Relaxed structures: P63/mmc Hf(0001) on P63/mmc LiO(0001)

2 cells of Hf(0001) on 2 of LiO(0001), with [11-20] along [2-1-10]; the film is strained by −2.6% and −2.6% in the plane and +1.0% along its normal. The learned potential PET-MAD placed the film on the substrate, for up to three pairs of terminations. DFT then relaxed up to 6 Å on each side of the interface, with the rest of the substrate held and the rest of the film rigid, and the same atoms of each slab alone.

The strained slab of P63/mmc Hf(0001) alone (Hf10), relaxed in r2SCAN+rVV10:
10
Lattice="-1.5502 2.6851 0 -4.6507 -2.6851 0 0 0 24" pbc="T T F"
Hf -5.498 0.26 7
Hf -2.401 0.257 7.001
Hf -3.943 1.157 9.396
Hf -0.843 1.157 9.393
Hf -5.481 0.27 12.002
Hf -2.38 0.27 12.002
Hf -3.928 1.169 14.58
Hf -0.827 1.169 14.58
Hf -5.47 0.278 17.038
Hf -2.369 0.278 17.038
